Relaxed crystal structures

CaYRh2 (P4/mmm), relaxed in r2SCAN:
{"group": "P4/mmm", "cell": {"a": 3.402, "c": 6.863}, "sites": [["Ca", "1a", 0, 0, 0], ["Y", "1b", 0, 0, 0.5], ["Rh", "2h", 0.5, 0.5, 0.2648]]}

CaYPt2 (P4/mmm), relaxed in r2SCAN:
{"group": "P4/mmm", "cell": {"a": 3.474, "c": 7.005}, "sites": [["Ca", "1a", 0, 0, 0], ["Y", "1b", 0, 0, 0.5], ["Pt", "2h", 0.5, 0.5, 0.2673]]}

YScPt2 (P4/mmm), relaxed in r2SCAN:
{"group": "P4/mmm", "cell": {"a": 3.372, "c": 6.817}, "sites": [["Sc", "1a", 0, 0, 0], ["Y", "1b", 0, 0, 0.5], ["Pt", "2h", 0.5, 0.5, 0.2265]]}

YScPt2 (Pmn21), relaxed in r2SCAN:
{"group": "Pmn2_1", "cell": {"a": 4.414, "b": 6.768, "c": 5.428}, "sites": [["Y", "2a", 0, 0.929, 0.14], ["Sc", "2a", 0, 0.4307, 0.3534], ["Pt", "2a", 0, 0.7687, 0.6537], ["Pt", "2a", 0, 0.3198, 0.8368]]}

YZrPt2 (Pmn21), relaxed in r2SCAN:
{"group": "Pmn2_1", "cell": {"a": 4.451, "b": 6.847, "c": 5.412}, "sites": [["Y", "2a", 0, 0.9327, 0.14], ["Zr", "2a", 0, 0.4339, 0.3531], ["Pt", "2a", 0, 0.7674, 0.6524], ["Pt", "2a", 0, 0.3174, 0.8326]]}

YScPt2 (Pmmn), relaxed in r2SCAN:
{"group": "Pmmn", "origin": 2, "cell": {"a": 3.631, "b": 4.421, "c": 10.178}, "sites": [["Y", "2a", 0.25, 0.25, 0.8832], ["Pt", "2a", 0.25, 0.25, 0.1745], ["Sc", "2b", 0.25, 0.75, 0.6067], ["Pt", "2b", 0.25, 0.75, 0.3496]]}

YScPt2 (P21/m), relaxed in r2SCAN:
{"group": "P2_1/m", "cell": {"a": 13.451, "b": 4.439, "c": 5.425, "beta": 90.18}, "sites": [["Y", "2e", 0.1, 0.25, 0.1419], ["Y", "2e", 0.1702, 0.75, 0.6489], ["Sc", "2e", 0.3506, 0.25, 0.3646], ["Sc", "2e", 0.4192, 0.75, 0.8559], ["Pt", "2e", 0.0223, 0.25, 0.6526], ["Pt", "2e", 0.2512, 0.75, 0.1629], ["Pt", "2e", 0.2944, 0.25, 0.8461], ["Pt", "2e", 0.4785, 0.75, 0.3375]]}

YScPt2 (P63/mmc), relaxed in r2SCAN:
{"group": "P6_3/mmc", "cell": {"a": 4.497, "c": 9.274}, "sites": [["Sc", "2a", 0, 0, 0], ["Y", "2c", "1/3", "2/3", 0.25], ["Pt", "4f", "1/3", "2/3", 0.5905]]}

YScPt2 (Pbcm), relaxed in r2SCAN:
{"group": "Pbcm", "cell": {"a": 7.214, "b": 10.197, "c": 4.417}, "sites": [["Y", "4d", 0.1288, 0.113, 0.25], ["Sc", "4d", 0.3778, 0.6076, 0.25], ["Pt", "4d", 0.1494, 0.8359, 0.25], ["Pt", "4d", 0.3999, 0.3402, 0.25]]}
